Relaxed point defects in ScO2 (C2/m)

Each is one defect in a periodic cell, named by the atoms that it adds and removes. Nearby atoms may have rearranged, and its site needn't be the most stable one. Unless it was free, the lattice is the bulk crystal's, which may come from another functional.

One Sc vacancy (O64Sc31, charge -3), loosely relaxed in r2SCAN:
95
Lattice="5.9851 -6.7358 5.7195 5.9851 6.7358 5.7195 -7.1524 -6.7358 5.7124" pbc="T T T"
O 0.377 -1.793 2.664
O 2.327 -3.372 3.116
O -0.983 -1.718 3.155
O 2.363 -0.001 3.237
Sc 1.678 -5.045 4.425
Sc -1.627 -3.373 4.42
Sc 1.647 -1.658 4.366
Sc 1.647 1.656 4.368
Sc -4.935 -5.092 4.482
O -2.799 -5.085 4.838
O 3.716 -5.018 4.855
O 0.436 -3.403 4.899
O 3.73 -1.7 4.881
O 0.419 -0.001 4.899
O 3.73 1.702 4.881
O 4.778 -6.735 6.507
O -4.753 -4.828 6.489
O -1.608 -3.365 6.548
O 1.679 -1.682 6.54
O 1.68 1.681 6.541
O -1.579 -6.734 6.55
O 1.692 -5.065 6.567
O 4.947 -3.363 6.559
O 4.954 0.002 6.551
O 4.947 3.366 6.558
Sc 0.464 -6.736 7.004
Sc -2.849 -5.052 6.994
Sc 3.782 -5.075 7.009
Sc 0.462 -3.366 7.002
Sc 7.024 -3.443 7.013
Sc 3.734 -1.695 7
Sc 0.45 -0.001 7.022
Sc 7.018 0 7
Sc 3.735 1.697 7
Sc 7.023 3.446 7.014
O -0.194 -8.418 8.306
O -3.487 -6.735 8.317
O -0.195 -5.053 8.306
O 3.073 -3.357 8.321
O -3.46 -3.349 8.337
O -0.201 -1.707 8.282
O 6.388 -1.684 8.304
O 3.099 0.001 8.282
O 6.388 1.686 8.304
O 3.075 3.359 8.322
O 3.075 -6.734 8.359
O 6.363 -4.943 8.382
O -1.554 -8.417 8.825
O -1.555 -5.053 8.824
O 8.31 -3.366 8.835
O -1.557 -1.695 8.811
O 5.027 -1.683 8.822
O 1.743 0 8.825
O 8.306 0 8.839
O 5.028 1.686 8.823
O 1.717 -10.121 8.851
O 1.713 -6.736 8.87
O 5.003 -5.016 8.875
O 1.716 -3.351 8.851
Sc -2.213 -10.105 10.144
Sc -2.241 -6.735 10.12
Sc 4.377 -6.734 10.131
Sc -2.214 -3.365 10.142
Sc 4.359 -3.358 10.137
Sc 7.661 -1.691 10.143
Sc 4.373 0.001 10.133
Sc 1.063 -8.438 10.154
Sc 1.061 -5.033 10.155
Sc 1.047 -1.645 10.201
O -0.136 0.001 10.457
O -0.185 -10.087 10.568
O 3.12 -8.421 10.602
O -0.168 -6.737 10.581
O 3.119 -5.046 10.602
O -0.188 -3.385 10.569
O 6.421 -3.335 10.618
O 9.698 -1.719 10.575
O 3.184 -1.648 10.557
O 6.441 0 10.591
O 1.232 -1.908 12.207
O 1.087 -8.404 12.271
O 4.369 -6.734 12.271
O 1.086 -5.067 12.273
O 4.378 -3.368 12.267
O 7.675 -1.671 12.286
Sc 3.145 -8.422 12.725
Sc 3.145 -5.047 12.726
Sc 6.447 -3.371 12.722
Sc 3.135 -1.681 12.713
Sc 9.764 -1.659 12.728
O 2.516 -6.734 14.04
O 5.784 -5.03 14.003
O 2.528 -3.385 14.058
O 4.429 -5.041 14.532
Sc 3.836 -6.739 15.91

One Sc vacancy (O64Sc31, charge -2, atomic moments summing to 0.9 μB), loosely relaxed in r2SCAN:
95
Lattice="5.9851 -6.7358 5.7195 5.9851 6.7358 5.7195 -7.1524 -6.7358 5.7124" pbc="T T T"
O 0.383 -1.796 2.689
O 2.319 -3.361 3.122
O -0.961 -1.699 3.124
O 2.333 0.002 3.211
Sc 1.668 -5.051 4.42
Sc -1.634 -3.381 4.428
Sc 1.648 -1.685 4.421
Sc 1.653 1.68 4.428
Sc -4.935 -5.09 4.471
O -2.802 -5.073 4.833
O 3.707 -5.011 4.846
O 0.43 -3.387 4.9
O 3.724 -1.676 4.882
O 0.429 -0.002 4.902
O 3.725 1.682 4.885
O 4.783 -6.736 6.501
O -4.762 -4.83 6.483
O -1.603 -6.733 6.551
O 1.676 -5.065 6.558
O -1.612 -3.364 6.551
O 4.953 -3.371 6.554
O 1.682 -1.695 6.558
O 4.969 0.002 6.559
O 1.683 1.695 6.56
O 4.951 3.375 6.557
Sc 0.452 -6.735 6.999
Sc 3.76 -5.082 6.977
Sc -2.845 -5.039 6.979
Sc 0.455 -3.377 7.015
Sc 7.038 -3.418 6.98
Sc 3.743 -1.695 7.012
Sc 0.458 0 7.037
Sc 7.029 0.003 7.009
Sc 3.744 1.698 7.015
Sc 7.035 3.423 6.989
O -0.208 -8.403 8.312
O -3.554 -6.733 8.294
O -0.207 -5.064 8.314
O -3.472 -3.359 8.339
O 3.088 -3.378 8.321
O -0.203 -1.712 8.286
O 6.389 -1.691 8.302
O 3.104 0.001 8.284
O 6.389 1.693 8.303
O 3.085 3.378 8.321
O 3.088 -6.733 8.356
O 6.375 -4.957 8.401
O 1.727 -10.104 8.849
O -1.569 -8.397 8.826
O -1.569 -5.069 8.826
O 5.034 -5.049 8.831
O 1.73 -3.367 8.849
O 8.3 -3.379 8.84
O -1.557 -1.701 8.815
O 5.031 -1.691 8.825
O 1.75 0 8.827
O 8.306 0 8.841
O 5.031 1.693 8.826
O 1.723 -6.733 8.86
Sc -2.212 -10.101 10.139
Sc 1.072 -8.427 10.145
Sc -2.214 -6.732 10.147
Sc 1.073 -5.042 10.149
Sc -2.21 -3.368 10.141
Sc 4.352 -3.353 10.147
Sc 7.653 -1.686 10.14
Sc 4.369 0.002 10.132
Sc 4.365 -6.739 10.156
Sc 1.05 -1.646 10.192
O -0.133 0 10.44
O -0.179 -10.075 10.558
O 3.139 -8.419 10.601
O -0.159 -6.734 10.59
O 3.143 -5.051 10.601
O -0.178 -3.392 10.562
O 6.416 -3.353 10.616
O 3.185 -1.661 10.554
O 9.693 -1.724 10.568
O 6.428 -0.001 10.587
O 1.223 -1.905 12.205
O 1.095 -8.407 12.267
O 4.378 -6.735 12.28
O 1.098 -5.061 12.27
O 4.373 -3.366 12.271
O 7.661 -1.671 12.278
Sc 3.146 -8.419 12.732
Sc 3.149 -5.048 12.732
Sc 6.439 -3.359 12.733
Sc 3.138 -1.692 12.7
Sc 9.747 -1.652 12.704
O 2.515 -6.735 14.039
O 5.783 -5.023 14.005
O 2.516 -3.375 14.059
O 4.429 -5.034 14.535
Sc 3.835 -6.736 15.908

One O vacancy (O63Sc32, charge +2), relaxed in r2SCAN:
95
Lattice="5.9851 -6.7358 5.7195 5.9851 6.7358 5.7195 -7.1524 -6.7358 5.7124" pbc="T T T"
Sc 1.044 0 1.304
O 0.4 -1.631 2.671
O 2.344 -3.449 3.099
O -0.938 -1.606 3.249
O 2.264 0 3.226
Sc 1.781 -1.844 4.341
Sc 1.781 1.846 4.339
Sc 1.663 -5.096 4.429
Sc -1.611 -3.381 4.409
Sc -4.892 -5.046 4.472
O 0.466 -3.403 4.847
O 3.731 -5.062 4.891
O -2.839 -5.04 4.893
O 3.752 -1.746 4.875
O 3.752 1.749 4.875
O 1.583 -1.536 6.392
O 1.582 1.537 6.389
O -1.591 -3.344 6.534
O 4.938 0.002 6.538
O -1.623 -6.734 6.578
O 4.974 -6.734 6.587
O -4.887 -5.05 6.605
O 1.678 -5.038 6.556
O 4.972 -3.376 6.585
O 4.972 3.38 6.585
Sc 0.45 -6.736 7.013
Sc -2.814 -5.044 7.016
Sc 3.742 -5.042 7.002
Sc 0.456 -3.354 6.976
Sc 7.021 -3.353 7.022
Sc 3.738 -1.67 6.994
Sc 7.029 0 7.001
Sc 3.737 1.674 6.994
Sc 7.02 3.354 7.023
Sc 0.451 0.001 7.219
O 3.033 -6.735 8.216
O -0.206 -8.441 8.288
O -0.206 -5.029 8.289
O -3.454 -3.332 8.298
O 3.083 -3.342 8.282
O 6.369 -1.663 8.316
O 3.076 0.002 8.312
O 6.369 1.665 8.316
O 3.084 3.346 8.282
O -3.524 -6.734 8.396
O 6.384 -5.101 8.388
O -0.177 -1.716 8.357
O 1.723 -10.146 8.798
O -1.554 -8.435 8.838
O -1.553 -5.034 8.838
O 1.722 -3.324 8.799
O 8.33 -3.284 8.818
O -1.551 -1.65 8.814
O 5.008 -1.667 8.823
O 8.329 0.001 8.8
O 5.007 1.671 8.823
O 1.719 -6.735 8.85
O 1.75 0.001 8.91
O 5.045 -5.125 8.966
Sc -2.18 -10.141 10.144
Sc 1.025 -8.447 10.125
Sc -2.196 -6.734 10.135
Sc 4.045 -6.734 10.063
Sc 1.023 -5.023 10.127
Sc 4.373 -3.351 10.127
Sc -2.181 -3.328 10.143
Sc 7.648 -1.637 10.148
Sc 1.091 -1.688 10.192
Sc 4.352 0.002 10.151
O -0.145 -10.125 10.612
O 3.072 -8.457 10.573
O -0.155 -6.736 10.576
O 3.07 -5.012 10.572
O -0.146 -3.345 10.612
O 6.451 -3.329 10.564
O 3.145 -1.691 10.612
O 9.716 -1.671 10.61
O -0.136 0 10.61
O 6.413 0.001 10.607
O 4.539 -6.733 12.095
O 1.091 -8.421 12.262
O 1.091 -5.05 12.263
O 4.393 -3.387 12.251
O 1.098 -1.686 12.324
O 7.664 -1.696 12.275
Sc 3.16 -8.424 12.703
Sc 3.16 -5.042 12.703
Sc 6.44 -3.38 12.693
Sc 3.17 -1.686 12.735
Sc 9.727 -1.691 12.721
O 2.541 -6.733 14.006
O 2.53 -3.399 14.018
O 5.808 -5.018 14.076
O 4.434 -5.083 14.534
Sc 3.782 -6.734 15.882

One O vacancy (O63Sc32, charge -2), loosely relaxed in r2SCAN:
95
Lattice="5.9851 -6.7358 5.7195 5.9851 6.7358 5.7195 -7.1524 -6.7358 5.7124" pbc="T T T"
Sc 1.291 0.042 1.305
O 0.474 -1.653 2.607
O 2.309 -3.398 3.135
O -0.895 -1.644 3.132
Sc -4.853 -5.033 4.331
Sc 1.562 1.787 4.34
Sc -1.624 -3.366 4.43
Sc 1.706 -5.066 4.456
Sc 1.636 -1.747 4.458
O -2.767 -5.073 4.805
O 0.562 -0.012 4.844
O 3.65 1.683 4.839
O 3.755 -5.058 4.911
O 0.45 -3.396 4.886
O 3.677 -1.703 4.873
O -4.732 -4.948 6.318
O -1.562 -6.753 6.528
O 4.913 0.007 6.512
O 5.031 -6.733 6.596
O 1.704 -5.056 6.592
O -1.6 -3.38 6.557
O 4.99 -3.365 6.588
O 1.663 -1.71 6.561
O 1.648 1.725 6.581
O 4.939 3.352 6.552
Sc 0.473 -6.734 7.007
Sc -2.842 -5.141 7.016
Sc 0.449 -3.391 7.024
Sc 3.739 -1.691 7.005
Sc 0.471 0.013 6.978
Sc 6.979 -0.032 7.001
Sc 3.702 1.684 6.984
Sc 6.994 3.344 7.011
Sc 7.078 -3.463 7.061
Sc 3.848 -5.061 7.184
O -3.749 -6.778 8.182
O 6.952 -5.18 8.198
O -0.224 -8.411 8.322
O 3.059 -6.81 8.325
O -0.23 -5.075 8.317
O -3.458 -3.338 8.301
O 3.033 -3.291 8.31
O -0.2 -1.674 8.299
O 6.369 -1.693 8.325
O 3.082 -0.008 8.272
O 6.367 1.664 8.318
O 3.103 3.395 8.307
O 1.741 -10.057 8.82
O -1.589 -8.423 8.827
O 1.704 -6.763 8.844
O -1.593 -5.069 8.832
O 1.686 -3.374 8.845
O -1.552 -1.658 8.839
O 5.002 -1.688 8.83
O 1.728 -0.019 8.801
O 8.306 0.009 8.838
O 5.005 1.681 8.826
O 8.349 -3.204 8.873
O 4.762 -5.009 9.04
Sc -2.336 -6.743 10.043
Sc 4.377 -6.64 10.094
Sc -2.238 -3.362 10.128
Sc 4.305 -3.419 10.13
Sc 1.069 -1.7 10.131
Sc 4.373 -0.013 10.131
Sc -2.193 -10.119 10.165
Sc 1.059 -8.423 10.166
Sc 1.007 -5.081 10.178
Sc 7.661 -1.636 10.165
O -0.16 -10.097 10.572
O 3.142 -8.429 10.593
O -0.214 -6.76 10.583
O -0.203 -3.396 10.573
O 6.414 -3.297 10.602
O 3.105 -1.64 10.593
O 9.736 -1.647 10.624
O -0.086 0.012 10.592
O 6.446 0.024 10.594
O 2.963 -5.062 10.724
O 4.417 -6.709 12.244
O 1.087 -1.814 12.222
O 1.105 -8.406 12.272
O 1.003 -5.078 12.314
O 4.359 -3.378 12.279
O 7.677 -1.669 12.281
Sc 3.172 -8.41 12.701
Sc 6.409 -3.342 12.718
Sc 9.765 -1.66 12.736
Sc 3.114 -5.047 12.75
Sc 3.103 -1.629 12.759
O 2.519 -6.74 14.047
O 5.782 -5.043 14.009
O 2.502 -3.375 14.052
O 4.438 -5.056 14.567
Sc 3.824 -6.716 15.917

One O vacancy (O63Sc32, charge -4), loosely relaxed in r2SCAN:
95
Lattice="5.9851 -6.7358 5.7195 5.9851 6.7358 5.7195 -7.1524 -6.7358 5.7124" pbc="T T T"
Sc 1.074 0.017 1.284
O 0.488 -1.651 2.624
O 2.33 -3.435 3.111
O -0.876 -1.646 3.148
Sc -4.88 -5.067 4.439
Sc 1.639 -5.104 4.408
Sc -1.586 -3.376 4.414
Sc 1.687 1.8 4.428
Sc 1.727 -1.786 4.466
O 0.448 -3.439 4.824
O 3.761 -1.726 4.844
O 3.74 1.728 4.823
O 3.734 -5.061 4.868
O 0.723 -0.002 4.861
O -2.854 -4.862 4.97
O 5.142 0.048 6.393
O -1.687 -6.753 6.514
O 1.681 -5.11 6.53
O -4.908 -5.035 6.536
O 5.011 -3.455 6.538
O 1.678 -1.926 6.502
O 1.66 1.951 6.456
O 4.997 3.449 6.527
O 4.95 -6.759 6.589
O -1.542 -3.346 6.577
Sc 0.417 -6.753 6.918
Sc 3.776 1.671 6.924
Sc 3.761 -5.08 6.992
Sc 0.466 -3.43 7.009
Sc 7.076 -3.269 7.003
Sc 7.098 -0.072 6.964
Sc 7.021 3.324 6.996
Sc -2.895 -5.116 7.083
Sc 3.87 -1.644 7.082
Sc 0.88 0.007 7.085
Sc -2.962 -8.35 7.171
O 2.859 0.026 7.292
O 6.638 -1.673 8.071
O -0.204 -8.381 8.289
O -3.783 -6.726 8.331
O 3.139 -6.741 8.303
O -0.201 -5.112 8.293
O 6.468 -5.071 8.32
O 3.076 -3.519 8.278
O -3.407 -3.342 8.287
O -0.098 -1.656 8.313
O 6.325 1.63 8.301
O 3.129 3.388 8.289
O 1.763 -10.081 8.805
O -1.55 -8.414 8.837
O 1.768 -6.728 8.784
O -1.555 -5.074 8.823
O 5.103 -5.071 8.85
O 1.734 -3.42 8.835
O 8.377 -3.385 8.815
O -1.47 -1.643 8.825
O 8.378 0.087 8.788
O 4.941 1.629 8.797
O 4.454 -1.551 8.991
O 1.927 -0.011 9.457
Sc 7.531 -1.625 9.932
Sc 1.171 -8.399 10.086
Sc -2.241 -6.743 10.063
Sc 1.115 -5.08 10.133
Sc -2.18 -3.335 10.117
Sc 4.311 -3.257 10.1
Sc 3.945 -0.063 10.108
Sc -2.154 -10.127 10.152
Sc 4.498 -6.714 10.154
Sc 1.058 -1.649 10.195
O 3.287 -8.381 10.521
O -0.062 -6.76 10.511
O 6.386 -3.279 10.496
O 9.694 -1.672 10.55
O -0.123 -10.025 10.566
O 3.189 -5.096 10.567
O -0.156 -3.432 10.572
O 6.406 0.012 10.559
O -0.264 0.019 10.683
O 2.963 -1.898 10.898
O 1.334 -8.416 12.117
O 4.53 -6.717 12.221
O 1.155 -5.032 12.245
O 7.656 -1.642 12.24
O 4.421 -3.396 12.305
O 0.96 -1.708 12.319
Sc 3.301 -8.386 12.66
Sc 3.255 -5.054 12.672
Sc 6.419 -3.294 12.688
Sc 9.704 -1.671 12.692
O 2.587 -6.704 13.998
O 5.892 -5.067 14.036
O 2.529 -3.426 14.037
O 4.518 -5.08 14.54
Sc 3.767 -6.735 15.865

One O vacancy (O63Sc32, charge +1, atomic moments summing to 0.9 μB), relaxed in r2SCAN:
95
Lattice="5.9851 -6.7358 5.7195 5.9851 6.7358 5.7195 -7.1524 -6.7358 5.7124" pbc="T T T"
Sc 1.08 0.002 1.459
O 0.373 -1.807 2.555
O 2.346 -3.473 3.082
O -0.911 -1.658 3.22
O 1.657 0 3.681
Sc 1.749 -1.839 4.342
Sc 1.748 1.842 4.341
Sc 1.677 -5.093 4.427
Sc -1.61 -3.387 4.411
Sc -4.904 -5.051 4.489
O 3.744 -1.749 4.849
O 3.743 1.749 4.849
O 3.75 -5.078 4.899
O -2.843 -5.044 4.896
O 0.443 -3.44 4.863
O 1.599 -1.586 6.436
O 1.599 1.592 6.434
O -1.594 -3.334 6.537
O 4.921 0 6.516
O -1.589 -6.734 6.556
O 5.006 -6.734 6.629
O -4.894 -5.021 6.616
O 1.699 -5.047 6.562
O 4.955 -3.344 6.556
O 4.954 3.346 6.555
Sc 0.463 -6.735 7.005
Sc -2.833 -5.046 7.019
Sc 3.763 -5.039 7.01
Sc 0.461 -3.361 6.983
Sc 7.015 -3.313 6.997
Sc 3.727 -1.672 6.974
Sc 7.019 0.002 6.976
Sc 3.728 1.673 6.974
Sc 7.016 3.317 6.998
Sc 0.503 0.002 7.197
O -3.438 -6.735 8.247
O 3.06 -6.735 8.25
O -0.203 -8.436 8.286
O -0.203 -5.033 8.286
O 6.357 -4.925 8.274
O -3.451 -3.309 8.287
O 3.089 -3.341 8.292
O 6.37 -1.645 8.311
O 3.071 0.002 8.313
O 6.37 1.648 8.311
O 3.09 3.344 8.292
O -0.167 -1.703 8.359
O 1.731 -10.134 8.816
O -1.55 -8.448 8.823
O 1.724 -6.735 8.833
O -1.551 -5.022 8.824
O 1.73 -3.336 8.816
O 8.331 -3.26 8.802
O 5.006 -1.659 8.811
O -1.54 -1.64 8.82
O 8.336 0.002 8.787
O 5.006 1.663 8.811
O 5.072 -5.073 8.936
O 1.747 0.001 8.919
Sc -2.188 -10.136 10.133
Sc 1.044 -8.427 10.116
Sc -2.261 -6.736 10.086
Sc 4.166 -6.735 10.059
Sc 1.043 -5.043 10.117
Sc -2.188 -3.335 10.132
Sc 4.375 -3.345 10.13
Sc 7.662 -1.636 10.146
Sc 4.357 0.002 10.144
Sc 1.081 -1.684 10.208
O -0.144 -10.108 10.598
O 3.11 -8.421 10.564
O -0.182 -6.735 10.555
O 3.109 -5.05 10.564
O -0.144 -3.362 10.598
O 6.43 -3.291 10.581
O 3.142 -1.688 10.615
O 9.734 -1.657 10.618
O 6.428 0.002 10.599
O -0.12 0.001 10.66
O 4.58 -6.734 12.101
O 1.109 -8.39 12.24
O 1.109 -5.078 12.24
O 4.391 -3.399 12.255
O 1.092 -1.711 12.335
O 7.686 -1.687 12.281
Sc 3.178 -8.411 12.698
Sc 3.18 -5.057 12.699
Sc 6.444 -3.371 12.702
Sc 3.152 -1.686 12.738
Sc 9.752 -1.695 12.73
O 2.556 -6.734 14.015
O 2.535 -3.423 14.007
O 5.819 -5.03 14.078
O 4.446 -5.094 14.54
Sc 3.817 -6.736 15.909

One O vacancy (O63Sc32, charge -1, atomic moments summing to 0.9 μB), loosely relaxed in r2SCAN:
95
Lattice="5.9851 -6.7358 5.7195 5.9851 6.7358 5.7195 -7.1524 -6.7358 5.7124" pbc="T T T"
Sc 1.218 0.019 1.276
O 0.473 -1.651 2.603
O 2.311 -3.401 3.126
O -0.894 -1.652 3.132
Sc 1.687 -5.07 4.443
Sc -4.875 -5.028 4.372
Sc -1.63 -3.374 4.437
Sc 1.603 1.779 4.392
Sc 1.648 -1.75 4.454
O -2.812 -5.067 4.841
O 0.571 -0.008 4.84
O 3.744 -5.064 4.902
O 0.447 -3.391 4.885
O 3.681 -1.701 4.876
O 3.661 1.692 4.854
O -4.815 -4.975 6.412
O -1.582 -6.744 6.541
O 4.921 0.003 6.518
O 5.029 -6.74 6.581
O 1.704 -5.062 6.579
O -1.599 -3.379 6.558
O 4.978 -3.363 6.576
O 1.671 -1.714 6.566
O 1.658 1.721 6.573
O 4.954 3.36 6.554
Sc 0.466 -6.736 7.006
Sc -2.866 -5.129 7.04
Sc 0.449 -3.393 7.023
Sc 7.048 -3.4 7.028
Sc 3.74 -1.691 7.011
Sc 0.482 0.008 6.986
Sc 6.994 -0.013 6.989
Sc 3.719 1.686 6.995
Sc 7.011 3.342 7.003
Sc 3.813 -5.063 7.096
O -3.77 -6.746 8.23
O 6.745 -5.145 8.228
O -0.222 -8.406 8.323
O 3.084 -6.774 8.33
O -0.224 -5.076 8.318
O -3.462 -3.345 8.306
O 3.064 -3.343 8.323
O -0.197 -1.68 8.3
O 6.366 -1.683 8.32
O 3.08 -0.002 8.287
O 6.367 1.668 8.316
O 3.1 3.391 8.314
O 1.738 -10.066 8.828
O -1.587 -8.416 8.83
O 1.723 -6.753 8.836
O -1.587 -5.067 8.833
O 1.708 -3.386 8.841
O -1.55 -1.667 8.836
O 5.005 -1.684 8.838
O 1.726 -0.008 8.816
O 8.309 0.007 8.828
O 5.006 1.68 8.83
O 8.33 -3.266 8.852
O 4.875 -5.031 8.993
Sc -2.329 -6.738 10.054
Sc 4.399 -6.699 10.122
Sc -2.226 -3.363 10.129
Sc 1.072 -1.709 10.121
Sc 4.362 -0.004 10.143
Sc -2.205 -10.114 10.154
Sc 1.068 -8.411 10.157
Sc 1.037 -5.076 10.16
Sc 4.324 -3.375 10.16
Sc 7.661 -1.648 10.152
O -0.164 -10.087 10.573
O 3.152 -8.419 10.593
O -0.198 -6.751 10.578
O -0.186 -3.397 10.571
O 6.42 -3.317 10.6
O 9.724 -1.661 10.616
O 3.107 -1.648 10.6
O -0.102 0.007 10.589
O 6.437 0.012 10.595
O 3.053 -5.063 10.651
O 4.425 -6.721 12.247
O 1.07 -1.776 12.218
O 1.101 -8.404 12.267
O 1.057 -5.071 12.286
O 4.367 -3.361 12.285
O 7.68 -1.67 12.28
Sc 3.169 -8.422 12.708
Sc 3.144 -5.041 12.727
Sc 6.419 -3.343 12.726
Sc 9.761 -1.667 12.738
Sc 3.084 -1.61 12.778
O 2.522 -6.734 14.035
O 5.788 -5.044 14.02
O 2.503 -3.376 14.041
O 4.437 -5.056 14.56
Sc 3.808 -6.729 15.893

One O vacancy (O63Sc32, charge -3, atomic moments summing to 0.9 μB), loosely relaxed in r2SCAN:
95
Lattice="5.9851 -6.7358 5.7195 5.9851 6.7358 5.7195 -7.1524 -6.7358 5.7124" pbc="T T T"
Sc 1.096 0.009 1.273
O 0.483 -1.653 2.605
O 2.33 -3.443 3.096
O -0.877 -1.646 3.139
Sc -4.865 -5.073 4.442
Sc 1.641 -5.105 4.407
Sc -1.593 -3.366 4.419
Sc 1.711 -1.795 4.435
Sc 1.69 1.806 4.411
O 0.441 -3.445 4.817
O 3.745 -1.726 4.835
O 0.715 0 4.839
O 3.729 1.728 4.814
O 3.733 -5.063 4.868
O -2.827 -4.862 4.982
O 5.11 0.032 6.382
O 1.66 1.929 6.447
O -1.681 -6.75 6.507
O 1.686 -5.098 6.539
O -4.915 -5.014 6.54
O 5.003 -3.439 6.535
O 1.676 -1.914 6.474
O 4.996 3.435 6.528
O 4.956 -6.746 6.594
O -1.545 -3.327 6.582
Sc 0.423 -6.742 6.935
Sc 7.065 -0.033 6.947
Sc 3.76 1.66 6.925
Sc 3.758 -5.068 6.999
Sc 0.46 -3.418 7.006
Sc 7.048 -3.299 6.984
Sc 3.811 -1.639 7.015
Sc 0.848 0.006 7.028
Sc 7.021 3.325 6.985
Sc -2.934 -8.363 7.128
Sc -2.895 -5.109 7.085
O 2.836 0.02 7.38
O 6.53 -1.655 8.144
O -0.204 -8.383 8.292
O -3.779 -6.735 8.308
O 3.135 -6.738 8.311
O -0.205 -5.099 8.291
O 6.466 -5.072 8.309
O 3.09 -3.452 8.292
O -3.424 -3.326 8.288
O -0.089 -1.638 8.314
O 6.321 1.626 8.295
O 3.125 3.387 8.295
O 1.76 -10.08 8.815
O -1.556 -8.418 8.826
O 1.764 -6.734 8.792
O -1.559 -5.064 8.819
O 1.736 -3.409 8.829
O 8.352 -3.33 8.802
O -1.463 -1.634 8.821
O 8.356 0.047 8.783
O 4.94 1.624 8.794
O 5.107 -5.077 8.851
O 4.643 -1.569 8.936
O 1.984 -0.01 9.551
Sc -2.255 -6.74 10.041
Sc 7.573 -1.624 10.033
Sc -2.163 -10.133 10.138
Sc 1.142 -8.402 10.105
Sc 1.114 -5.075 10.124
Sc -2.177 -3.333 10.118
Sc 4.356 -3.315 10.122
Sc 3.995 -0.034 10.115
Sc 4.484 -6.724 10.155
Sc 1.086 -1.657 10.181
O 3.24 -8.378 10.548
O -0.077 -6.749 10.51
O 6.406 -3.283 10.514
O -0.135 -10.032 10.568
O 3.193 -5.093 10.567
O -0.155 -3.434 10.57
O 9.7 -1.669 10.567
O 6.409 0.014 10.575
O -0.252 0.013 10.682
O 3.053 -1.901 10.807
O 1.244 -8.41 12.184
O 4.525 -6.724 12.22
O 1.146 -5.047 12.241
O 7.664 -1.642 12.244
O 4.43 -3.412 12.308
O 1.007 -1.724 12.292
Sc 3.276 -8.387 12.679
Sc 3.25 -5.067 12.681
Sc 6.429 -3.308 12.706
Sc 9.724 -1.672 12.707
O 2.573 -6.715 14.008
O 5.901 -5.088 14.038
O 2.53 -3.427 14.025
O 4.524 -5.093 14.538
Sc 3.78 -6.735 15.871

One interstitial Sc atom (O64Sc33, charge +3), loosely relaxed in r2SCAN:
97
Lattice="5.9851 -6.7358 5.7195 5.9851 6.7358 5.7195 -7.1524 -6.7358 5.7124" pbc="T T T"
Sc 1.027 0.011 1.293
O 0.372 -1.679 2.567
O 2.325 -3.369 3.073
O 2.314 0.022 3.082
O -0.955 -1.674 3.154
Sc 1.707 -1.635 4.319
Sc -4.925 -5.031 4.413
Sc -1.593 -3.368 4.403
Sc 1.628 1.666 4.426
O 0.524 -3.369 4.77
O 0.45 0.019 4.844
Sc 4.469 3.366 4.804
O -2.831 -5.032 4.869
O 3.735 -5.033 4.858
O 3.733 -1.704 4.859
O 3.68 1.564 4.98
O -1.603 -6.771 6.506
O 1.732 -5.131 6.474
O 1.731 -1.602 6.475
O 4.97 -6.701 6.59
O -4.883 -5.039 6.555
O -1.407 -3.369 6.594
O 4.955 -3.369 6.565
O 4.969 -0.039 6.593
O 1.676 1.693 6.577
Sc 0.87 -3.366 6.715
O 4.857 3.365 6.706
Sc -2.876 -5.159 6.913
Sc 0.464 -6.8 6.959
Sc 3.784 -5.05 7.01
Sc 7.024 -3.368 7.004
Sc 3.783 -1.69 7.011
Sc 7.011 -0.015 7.015
Sc 0.46 0.066 6.958
Sc 6.986 3.367 7.021
Sc 3.694 -8.34 7.136
Sc 3.694 1.599 7.139
O -0.197 -8.421 8.306
O -3.482 -6.746 8.294
O 3.088 -6.688 8.348
O -0.154 -5.217 8.33
O 6.389 -5.01 8.313
O -3.276 -3.368 8.272
O 2.916 -3.369 8.254
O 6.385 -1.729 8.315
O -0.154 -1.52 8.329
O 3.087 -0.049 8.35
O 6.356 1.678 8.288
O 3.07 3.366 8.35
Sc -1.024 -3.369 8.568
O -1.562 -5.313 8.728
O -1.563 -1.427 8.726
O -1.553 -8.427 8.82
O 1.732 -6.741 8.846
O 5.03 -5.009 8.835
O 5.027 -1.73 8.837
O 1.73 0.002 8.847
O 8.298 -0.025 8.8
O 1.716 -10.106 8.863
O 1.578 -3.369 8.875
O 5.03 1.672 8.875
O 8.557 -3.368 8.961
Sc 7.693 1.633 10.038
Sc -2.204 -10.102 10.118
Sc 1.062 -8.446 10.132
Sc 4.384 -6.706 10.129
Sc 4.365 -3.372 10.133
Sc 7.609 -1.666 10.144
Sc 4.383 -0.032 10.13
Sc -2.202 -6.819 10.181
Sc 1.112 -5.123 10.188
Sc 1.113 -1.612 10.189
O -0.425 -3.367 10.512
O -0.165 -10.106 10.607
O 3.154 -8.442 10.586
O -0.142 -6.757 10.615
O 3.126 -5.037 10.578
O 6.459 -3.369 10.58
O 3.127 -1.703 10.58
O -0.146 0.019 10.613
O 6.433 -0.019 10.564
O 9.661 -1.57 10.697
O 4.38 -6.702 12.224
O 1.065 -5.009 12.247
O 4.404 -3.368 12.247
O 1.068 -1.73 12.248
O 1.1 -8.434 12.274
O 7.66 -1.696 12.295
Sc 3.107 -8.314 12.629
Sc 3.163 -5.021 12.711
Sc 6.443 -3.371 12.735
Sc 3.165 -1.717 12.714
O 2.502 -6.726 14.011
O 5.785 -5.053 14.027
O 2.515 -3.368 13.998
O 4.429 -5.046 14.541
Sc 3.779 -6.66 15.898
